Relaxed point defects in PoTeBe2 (I-42d)

Each is one defect in a periodic cell, named by the atoms that it adds and removes. Nearby atoms may have rearranged, and its site needn't be the most stable one. Unless it was free, the lattice is the bulk crystal's, which may come from another functional.

One interstitial H atom (Be24HPo12Te12, charge -1), loosely relaxed in r2SCAN:
49
Lattice="2.8815 -8.6444 -5.7576 2.8815 8.6444 -5.7576 8.6444 -2.8815 5.7576" pbc="T T T"
Te 8.629 -0.02 -8.653
Po 5.741 2.871 -8.661
Po 5.762 -2.887 -8.644
Be 4.323 -4.395 -7.21
Be 7.187 -1.388 -7.192
Be 4.323 1.364 -7.185
Be 3.745 6.563 -6.724
Te 5.756 -5.784 -5.782
Po 8.637 -2.892 -5.765
Te 5.759 -0.013 -5.769
Te 11.494 -0.029 -5.783
Po 8.616 2.856 -5.793
Po 14.344 -2.849 -5.731
Po 2.935 2.842 -5.709
Te 5.78 5.679 -5.718
Be 4.389 -7.209 -4.33
Be 7.109 -4.329 -4.337
Be 4.357 -1.393 -4.298
Be 10.081 -1.421 -4.282
Be 7.159 1.368 -4.293
Be 12.833 -4.251 -4.243
Be 4.455 4.233 -4.245
Po 8.629 -5.771 -2.896
Te 5.735 -2.895 -2.905
Po 8.637 5.746 -2.899
Te 11.47 -2.854 -2.83
Po 2.847 -0.046 -2.832
Po 8.67 0.032 -2.835
Te 5.814 2.83 -2.833
Be 10.06 -10.018 -1.466
Be 7.192 -7.282 -1.458
Be 4.308 -4.274 -1.47
Be 7.212 -1.506 -1.52
Be 4.305 1.468 -1.488
Be 10.051 -4.261 -1.423
Be 7.21 4.248 -1.427
Be 10.65 2.056 -0.96
H 11.519 2.876 -0.181
Po 11.534 -5.767 -0.027
Te 8.62 -2.867 -0.021
Po 5.759 -0.026 -0.026
Te 8.617 2.937 0.068
Be 10.027 -7.241 1.369
Be 7.235 -4.308 1.373
Be 4.246 -1.448 1.419
Be 7.264 1.412 1.431
Be 10.057 -1.487 1.465
Te 8.637 -5.773 2.694
Te 8.646 -0.018 2.865

One interstitial H atom (Be64HPo32Te32, charge +1), relaxed in r2SCAN:
129
Lattice="0 -11.5258 -11.5152 -11.5258 0 -11.5152 11.5258 0 -11.5152" pbc="T T T"
Be -1.491 -10.193 -30.184
Po 2.886 -8.657 -28.773
Be -4.406 -10.096 -27.342
Be 1.356 -10.089 -27.338
Be -1.375 -7.21 -27.341
Te -0.008 -8.646 -25.903
Te 5.752 -8.644 -25.907
Po 2.869 -5.764 -25.908
Be -7.197 -10.023 -24.473
Be -1.45 -10.019 -24.467
Be 4.309 -10.013 -24.472
Be -4.325 -7.278 -24.47
Be 1.435 -7.277 -24.469
Be -1.446 -4.26 -24.466
Te -2.888 -8.645 -23.028
Te 2.873 -8.646 -23.027
Te 8.619 -8.64 -23.029
Po -0.009 -5.768 -23.028
Po 5.752 -5.762 -23.029
Te 2.886 -2.894 -23.02
H -11.394 -10.111 -21.592
Be -9.882 -10.082 -21.586
Be -4.252 -10.088 -21.592
Be 1.502 -10.088 -21.592
Be 7.248 -10.087 -21.591
Be -7.265 -7.199 -21.587
Be -1.52 -7.207 -21.589
Be 4.24 -7.203 -21.595
Be -4.267 -4.334 -21.582
Be 1.498 -4.335 -21.592
Be -1.562 -1.483 -21.554
Po -5.767 -8.647 -20.153
Po -0.007 -8.645 -20.15
Po 5.747 -8.644 -20.148
Po 11.447 -8.592 -20.086
Te -2.892 -5.768 -20.147
Te 2.873 -5.764 -20.148
Te 8.625 -5.754 -20.145
Po -0.013 -2.889 -20.145
Po 5.756 -2.882 -20.146
Te 2.876 -0.016 -20.136
Be -1.447 -10.154 -18.717
Be 4.311 -10.16 -18.712
Be -7.196 -10.15 -18.712
Be -9.998 -7.093 -18.666
Be -4.333 -7.133 -18.711
Be 1.429 -7.135 -18.715
Be 7.182 -7.133 -18.715
Be -7.202 -4.386 -18.706
Be -1.458 -4.401 -18.708
Be 4.312 -4.393 -18.714
Be -4.342 -1.383 -18.703
Be 1.413 -1.384 -18.7
Po -2.891 -8.644 -17.276
Po 2.873 -8.644 -17.271
Po 8.625 -8.637 -17.26
Te -5.773 -5.763 -17.269
Te -0.009 -5.763 -17.272
Te 5.751 -5.761 -17.266
Te 11.516 -5.772 -17.278
Po -2.892 -2.885 -17.269
Po 2.87 -2.883 -17.269
Po 8.64 -2.882 -17.271
Te -0.015 -0.007 -17.26
Te 5.755 -0.001 -17.27
Be -4.408 -10.071 -15.845
Be 1.355 -10.081 -15.845
Be -7.135 -7.198 -15.828
Be -1.388 -7.197 -15.845
Be 4.381 -7.207 -15.833
Be -10.149 -4.323 -15.836
Be -4.403 -4.322 -15.835
Be 1.355 -4.322 -15.835
Be 7.128 -4.321 -15.834
Be -7.135 -1.452 -15.842
Be -1.388 -1.451 -15.824
Be 4.382 -1.441 -15.834
Po 2.886 -11.515 -14.406
Te -0.015 -8.638 -14.4
Te 5.756 -8.645 -14.391
Po -2.893 -5.761 -14.395
Po 2.869 -5.761 -14.393
Po 8.64 -5.763 -14.391
Te -5.772 -2.884 -14.393
Te -0.01 -2.883 -14.389
Te 5.752 -2.885 -14.393
Te 11.519 -2.872 -14.382
Po -2.893 -0.002 -14.388
Po 2.873 -0.002 -14.391
Po 8.623 -0.006 -14.404
Be -1.5 -9.972 -13.002
Be -4.34 -7.262 -12.967
Be 1.415 -7.261 -12.968
Be -7.206 -4.26 -12.964
Be 4.309 -4.253 -12.954
Be -1.46 -4.245 -12.962
Be -9.993 -1.554 -13.002
Be -4.331 -1.514 -12.959
Be 1.432 -1.512 -12.954
Be 7.185 -1.513 -12.953
Po 11.437 -0.052 -11.582
Te 2.876 -8.63 -11.526
Po -0.014 -5.755 -11.518
Po 5.757 -5.764 -11.517
Te -2.893 -2.879 -11.514
Te 2.872 -2.883 -11.512
Te 8.625 -2.894 -11.517
Po -5.767 0 -11.511
Po -0.007 -0.001 -11.514
Po 5.749 -0.001 -11.514
Be -1.56 -7.162 -10.112
Be -4.267 -4.315 -10.086
Be 1.498 -4.315 -10.076
Be -7.265 -1.447 -10.082
Be -1.52 -1.437 -10.082
Be 4.241 -1.441 -10.074
Te 2.887 -5.754 -8.641
Po -0.009 -2.878 -8.636
Po 5.753 -2.883 -8.634
Te -2.888 -0.003 -8.633
Te 2.873 -0.001 -8.635
Te 8.621 -0.003 -8.629
Be -1.445 -4.385 -7.204
Be -4.328 -1.369 -7.199
Be 1.432 -1.37 -7.201
Po 2.87 -2.883 -5.756
Te -0.009 -0.001 -5.757
Te 5.752 -0.002 -5.753
Be -1.375 -1.438 -4.326

One interstitial H atom (Be64HPo32Te32, atomic moments summing to 0.6 μB), loosely relaxed in r2SCAN:
129
Lattice="0 -11.5258 -11.5152 -11.5258 0 -11.5152 11.5258 0 -11.5152" pbc="T T T"
Te -2.817 -11.509 -31.687
Te 2.845 -11.519 -31.672
Po -0.009 -8.459 -31.471
Be -1.43 -10.114 -30.197
Te 0.004 -11.517 -28.781
Be -4.404 -10.083 -27.339
Be 1.376 -10.078 -27.344
Be -1.371 -7.2 -27.341
Po -2.883 -11.524 -25.906
Po 2.885 -11.523 -25.903
Te 0.002 -8.643 -25.903
Be -7.226 -10.024 -24.462
Be -1.443 -10.015 -24.47
Be 4.332 -10.016 -24.47
Be -4.336 -7.281 -24.468
Be 1.447 -7.274 -24.471
Be -1.444 -4.27 -24.484
Te -2.886 -8.645 -23.028
Te 2.887 -8.646 -23.03
Po -0.001 -5.768 -23.03
H -11.402 -10.091 -21.648
Be -10.022 -10.055 -21.565
Be -4.257 -10.087 -21.594
Be 1.514 -10.087 -21.596
Be 7.301 -10.093 -21.596
Be -7.293 -7.211 -21.584
Be -1.513 -7.206 -21.593
Be 4.262 -7.209 -21.596
Be -4.263 -4.339 -21.6
Be 1.517 -4.331 -21.603
Be -1.507 -1.481 -21.637
Po 5.777 -8.653 -20.159
Po -5.77 -8.646 -20.152
Po 0 -8.648 -20.153
Te -2.885 -5.765 -20.153
Te 2.886 -5.769 -20.156
Po -5.737 -2.867 -20.154
Po 0.002 -2.892 -20.162
Po 5.739 -2.873 -20.16
Te -8.625 -5.737 -20.134
Te 8.629 -5.741 -20.141
Be -1.441 -10.158 -18.718
Be 4.335 -10.16 -18.722
Be -7.222 -10.148 -18.724
Be -4.322 -7.136 -18.716
Be 1.444 -7.139 -18.721
Be 7.196 -7.13 -18.715
Be -7.171 -4.373 -18.714
Be -1.436 -4.396 -18.72
Be 4.315 -4.392 -18.718
Be -4.277 -1.354 -18.735
Be 1.423 -1.372 -18.716
Be -10.028 -7.02 -18.602
Po 2.885 -8.654 -17.281
Po -2.883 -8.648 -17.275
Te -5.747 -5.758 -17.268
Te 0.004 -5.767 -17.278
Te 5.749 -5.767 -17.272
Po -8.631 -2.881 -17.276
Po -2.866 -2.878 -17.274
Po 2.87 -2.882 -17.275
Po 8.627 -2.879 -17.275
Te -5.737 -0.001 -17.288
Te 5.742 0.001 -17.285
Po -8.627 -8.63 -17.246
Po 8.623 -8.634 -17.249
Te 11.52 -5.72 -17.23
Be -4.404 -10.091 -15.854
Be -7.105 -1.446 -15.856
Be 1.376 -10.096 -15.845
Be -7.103 -7.205 -15.819
Be -1.364 -7.212 -15.842
Be 4.381 -7.211 -15.836
Be -10.137 -4.323 -15.837
Be -4.373 -4.321 -15.835
Be 1.365 -4.323 -15.837
Be 7.122 -4.327 -15.84
Be -1.365 -1.436 -15.833
Be 4.382 -1.443 -15.84
Te 0.005 -8.657 -14.403
Te -5.736 -8.648 -14.38
Te 5.742 -8.65 -14.383
Po -8.631 -5.769 -14.393
Po -2.865 -5.769 -14.391
Po 2.869 -5.768 -14.394
Po 8.628 -5.771 -14.392
Te -5.748 -2.883 -14.395
Te 0.002 -2.878 -14.39
Te 5.751 -2.886 -14.399
Te 11.522 -2.926 -14.438
Po -8.625 -0.019 -14.419
Po 8.621 -0.017 -14.422
Be -10.023 -1.63 -13.072
Be -1.437 -10.061 -12.999
Be 1.424 -7.275 -12.958
Be -7.174 -4.275 -12.962
Be -1.437 -4.251 -12.953
Be 4.313 -4.259 -12.96
Be -4.319 -1.508 -12.954
Be 1.444 -1.509 -12.954
Be 7.197 -1.523 -12.965
Be -4.275 -7.295 -12.941
Po 11.501 -0.202 -11.716
Te -2.82 -8.669 -11.495
Te 2.847 -8.648 -11.507
Po -5.737 -5.78 -11.513
Po 0.001 -5.759 -11.502
Po 5.742 -5.776 -11.509
Te -8.622 -2.912 -11.533
Te -2.883 -2.882 -11.512
Te 2.888 -2.878 -11.513
Te 8.626 -2.912 -11.529
Po -5.772 -0.001 -11.511
Po 0 0 -11.512
Po 5.776 0.001 -11.514
Be -4.261 -4.313 -10.075
Be 1.519 -4.319 -10.075
Be -7.297 -1.432 -10.088
Be -1.512 -1.441 -10.078
Be 4.263 -1.438 -10.079
Be -1.5 -7.178 -10.037
Po 0.001 -2.883 -8.637
Te -2.886 -0.001 -8.637
Te 2.887 -0.001 -8.639
Be -1.443 -4.382 -7.194
Be -4.338 -1.371 -7.209
Be 1.446 -1.375 -7.205
Te 0.003 -0.006 -5.766
Be -1.371 -1.452 -4.338
